Relaxed crystal structures

Zn2VO(PO4)2 (I4cm), relaxed in r2SCAN+U+rVV10:
{"group": "I4cm", "cell": {"a": 8.878, "c": 9}, "sites": [["Zn", "8c", 0.1177, 0.6177, 0], ["V", "4a", 0, 0, 0.1657], ["P", "8c", 0.1938, 0.6938, 0.6436], ["O", "4a", 0, 0, 0.3415], ["O", "8c", 0.1064, 0.6064, 0.5232], ["O", "8c", 0.1468, 0.6468, 0.7954], ["O", "16d", 0.1342, 0.1737, 0.6126]]}

Zn2VO(AsO4)2 (Cc), relaxed in r2SCAN+U+rVV10:
{"group": "Ia", "cell": {"a": 9.139, "b": 9.026, "c": 9.257, "beta": 92.84}, "sites": [["Zn", "4a", 0.102, 0.8718, 0], ["Zn", "4a", 0.8754, 0.6346, -0.0029], ["V", "4a", 0.0079, 0.2515, 0.1619], ["As", "4a", 0.2042, 0.5579, 0.1548], ["As", "4a", 0.8116, 0.9456, 0.142], ["O", "4a", 0.0209, 0.2604, 0.3327], ["O", "4a", 0.0911, 0.6584, 0.0445], ["O", "4a", 0.8857, 0.8598, 0.0005], ["O", "4a", 0.1951, 0.5942, 0.3269], ["O", "4a", 0.8841, 0.8756, 0.2932], ["O", "4a", 0.1246, 0.0691, 0.116], ["O", "4a", 0.1811, 0.3751, 0.1054], ["O", "4a", 0.8803, 0.4247, 0.1007], ["O", "4a", 0.8278, 0.1318, 0.1203]]}

Ag2VO(SO4)2 (Cc), relaxed in r2SCAN+U+rVV10:
{"group": "Ia", "cell": {"a": 9.208, "b": 7.727, "c": 10.224, "beta": 104.38}, "sites": [["Ag", "4a", 0.098, 0.8844, 0.975], ["Ag", "4a", 0.8957, 0.4773, 0.9914], ["V", "4a", 0.0941, 0.229, 0.2709], ["S", "4a", 0.2864, 0.585, 0.247], ["S", "4a", 0.8819, 0.9075, 0.1878], ["O", "4a", 0.1108, 0.165, 0.4215], ["O", "4a", 0.2066, 0.6174, 0.1069], ["O", "4a", 0.9106, 0.7952, 0.0831], ["O", "4a", 0.2635, 0.714, 0.3438], ["O", "4a", 0.9581, 0.8555, 0.3245], ["O", "4a", 0.2135, 0.0831, 0.1748], ["O", "4a", 0.2505, 0.4092, 0.2894], ["O", "4a", 0.9546, 0.427, 0.2528], ["O", "4a", 0.9239, 0.0912, 0.1624]]}

Na2VO(SO4)2 (Cc), relaxed in r2SCAN+U+rVV10:
{"group": "Ia", "cell": {"a": 8.852, "b": 8.307, "c": 10.344, "beta": 107.75}, "sites": [["Na", "4a", 0.098, 0.8493, 0.98], ["Na", "4a", 0.8791, 0.5659, 0.0175], ["V", "4a", 0.0806, 0.2334, 0.2577], ["S", "4a", 0.2684, 0.5667, 0.2332], ["S", "4a", 0.8657, 0.9276, 0.1893], ["O", "4a", 0.1225, 0.1822, 0.4118], ["O", "4a", 0.1674, 0.6077, 0.0972], ["O", "4a", 0.9091, 0.835, 0.0872], ["O", "4a", 0.249, 0.6643, 0.3422], ["O", "4a", 0.949, 0.8811, 0.3279], ["O", "4a", 0.1874, 0.0832, 0.1639], ["O", "4a", 0.2503, 0.3905, 0.2567], ["O", "4a", 0.9409, 0.4249, 0.2316], ["O", "4a", 0.8883, 0.1051, 0.1678]]}

Mn2VO(PO4)2 (I4cm), relaxed in r2SCAN+U+rVV10:
{"group": "I4cm", "cell": {"a": 8.903, "c": 9.564}, "sites": [["Mn", "8c", 0.1227, 0.6227, 0], ["V", "4a", 0, 0, 0.1816], ["P", "8c", 0.192, 0.692, 0.654], ["O", "4a", 0, 0, 0.3469], ["O", "8c", 0.1088, 0.6088, 0.5362], ["O", "8c", 0.1424, 0.6424, 0.7957], ["O", "16d", 0.1358, 0.171, 0.6278]]}

K2VO(SO4)2 (Cc), relaxed in r2SCAN+U+rVV10:
{"group": "Ia", "cell": {"a": 9.141, "b": 7.891, "c": 11.254, "beta": 106.93}, "sites": [["K", "4a", 0.105, 0.9095, 0.975], ["K", "4a", 0.8926, 0.4856, 0.9844], ["V", "4a", 0.1101, 0.2337, 0.2704], ["S", "4a", 0.2993, 0.5821, 0.2432], ["S", "4a", 0.9014, 0.9101, 0.1983], ["O", "4a", 0.129, 0.1905, 0.4118], ["O", "4a", 0.1988, 0.6225, 0.1207], ["O", "4a", 0.9022, 0.8079, 0.0918], ["O", "4a", 0.2947, 0.6947, 0.3436], ["O", "4a", 1.0016, 0.8563, 0.317], ["O", "4a", 0.2375, 0.0753, 0.2059], ["O", "4a", 0.2717, 0.4031, 0.2774], ["O", "4a", 0.9646, 0.4255, 0.236], ["O", "4a", 0.9381, 0.0922, 0.1719]]}

Cs2VO(SO4)2 (Cc), relaxed in r2SCAN+U+rVV10:
{"group": "Ia", "cell": {"a": 8.782, "b": 8.514, "c": 13.151, "beta": 111.85}, "sites": [["Cs", "4a", 0.11, 0.9169, 0.975], ["Cs", "4a", 0.9166, 0.4261, 0.9714], ["V", "4a", 0.1468, 0.247, 0.2694], ["S", "4a", 0.3158, 0.5623, 0.2244], ["S", "4a", 0.9306, 0.9352, 0.2211], ["O", "4a", 0.212, 0.2394, 0.3999], ["O", "4a", 0.2037, 0.6238, 0.1209], ["O", "4a", 0.9321, 0.8617, 0.1228], ["O", "4a", 0.309, 0.6323, 0.3233], ["O", "4a", 1.0484, 0.879, 0.325], ["O", "4a", 0.2581, 0.0748, 0.2233], ["O", "4a", 0.2923, 0.386, 0.227], ["O", "4a", 0.9906, 0.425, 0.227], ["O", "4a", 0.9508, 0.1127, 0.2129]]}

K2VO(SeO4)2 (Cc), relaxed in r2SCAN+U+rVV10:
{"group": "Ia", "cell": {"a": 9.36, "b": 8.147, "c": 11.702, "beta": 108.17}, "sites": [["K", "4a", 0.105, 0.9057, 0.975], ["K", "4a", 0.8936, 0.4809, 0.9844], ["V", "4a", 0.1132, 0.2342, 0.2718], ["Se", "4a", 0.301, 0.5784, 0.24], ["Se", "4a", 0.9027, 0.9129, 0.2022], ["O", "4a", 0.1353, 0.1933, 0.409], ["O", "4a", 0.1917, 0.619, 0.1057], ["O", "4a", 0.9077, 0.8071, 0.087], ["O", "4a", 0.2955, 0.6914, 0.352], ["O", "4a", 0.0127, 0.8621, 0.3337], ["O", "4a", 0.2228, 0.0715, 0.2047], ["O", "4a", 0.2801, 0.3816, 0.2728], ["O", "4a", 0.9817, 0.429, 0.2366], ["O", "4a", 0.9333, 0.112, 0.1753]]}

K2VO(SeO4)2 (Cc), relaxed in r2SCAN:
{"group": "Ia", "cell": {"a": 9.363, "b": 8.264, "c": 11.958, "beta": 108.38}, "sites": [["K", "4a", 0.105, 0.8997, 0.975], ["K", "4a", 0.8939, 0.4811, 0.9857], ["V", "4a", 0.1142, 0.2352, 0.2703], ["Se", "4a", 0.3005, 0.5768, 0.2386], ["Se", "4a", 0.9032, 0.9155, 0.2049], ["O", "4a", 0.1418, 0.1946, 0.4051], ["O", "4a", 0.1929, 0.6171, 0.1062], ["O", "4a", 0.9142, 0.8124, 0.0934], ["O", "4a", 0.2917, 0.6869, 0.348], ["O", "4a", 0.0095, 0.8659, 0.3354], ["O", "4a", 0.2209, 0.0745, 0.2026], ["O", "4a", 0.2798, 0.3817, 0.2685], ["O", "4a", 0.9821, 0.427, 0.2372], ["O", "4a", 0.9325, 0.1129, 0.1805]]}

K2VO(SeO4)2 (P212121), relaxed in r2SCAN+U+rVV10:
{"group": "P2_12_12_1", "cell": {"a": 6.635, "b": 7.551, "c": 17.327}, "sites": [["K", "4a", 0.1188, 0.0861, 0.2629], ["K", "4a", 0.12, 0.6899, 0.581], ["V", "4a", 0.0098, 0.6559, 0.9071], ["Se", "4a", 0.017, 0.9045, 0.0677], ["Se", "4a", 0.1298, 0.4179, 0.7504], ["O", "4a", -0.0304, 0.4846, 0.8201], ["O", "4a", 0.0225, 0.8612, 0.8212], ["O", "4a", 0.0121, 0.8782, 0.9728], ["O", "4a", 0.0131, 0.514, 0.9757], ["O", "4a", 0.0337, 0.1155, 0.0827], ["O", "4a", 0.1841, 0.3157, 0.3906], ["O", "4a", 0.2324, 0.4173, 0.22], ["O", "4a", 0.2069, 0.7927, 0.1059], ["O", "4a", 0.2397, 0.7458, 0.2843]]}

K2VO(SeO4)2 (Cc), relaxed in r2SCAN+U+rVV10:
{"group": "Cc", "cell": {"a": 7.626, "b": 16.831, "c": 7.287, "beta": 124.97}, "sites": [["K", "4a", 0, 0.2081, 0.75], ["K", "4a", 0.5077, 0.1311, 0.7574], ["V", "4a", 0.0025, 0.9943, 0.0307], ["Se", "4a", 0.0034, 0.1656, 0.2506], ["Se", "4a", 0.5008, 0.0838, 0.2506], ["O", "4a", -0.0046, 0.9671, 0.2406], ["O", "4a", 0.9202, 0.1071, 0.0275], ["O", "4a", 0.0994, 0.1071, 0.4755], ["O", "4a", 0.195, 0.2199, 0.2854], ["O", "4a", 0.8042, 0.2153, 0.2143], ["O", "4a", 0.3237, 0.0199, 0.2344], ["O", "4a", 0.6907, 0.0253, 0.2713], ["O", "4a", 0.6113, 0.1386, 0.4733], ["O", "4a", 0.3828, 0.137, 0.0246]]}

K2VO(SeO4)2 (Cc), relaxed in r2SCAN:
{"group": "Cc", "cell": {"a": 7.655, "b": 16.956, "c": 7.382, "beta": 124.91}, "sites": [["K", "4a", 0, 0.208, 0.75], ["K", "4a", 0.5073, 0.1322, 0.7558], ["V", "4a", 0.0021, 0.994, 0.0307], ["Se", "4a", 0.0032, 0.164, 0.2491], ["Se", "4a", 0.5007, 0.0833, 0.2493], ["O", "4a", 0.9952, 0.9664, 0.2363], ["O", "4a", 0.9211, 0.106, 0.0287], ["O", "4a", 0.0986, 0.1059, 0.4711], ["O", "4a", 0.1936, 0.2185, 0.2844], ["O", "4a", 0.8043, 0.2135, 0.2118], ["O", "4a", 0.3224, 0.0195, 0.2279], ["O", "4a", 0.6922, 0.0251, 0.2746], ["O", "4a", 0.6073, 0.1376, 0.469], ["O", "4a", 0.3866, 0.1362, 0.0266]]}
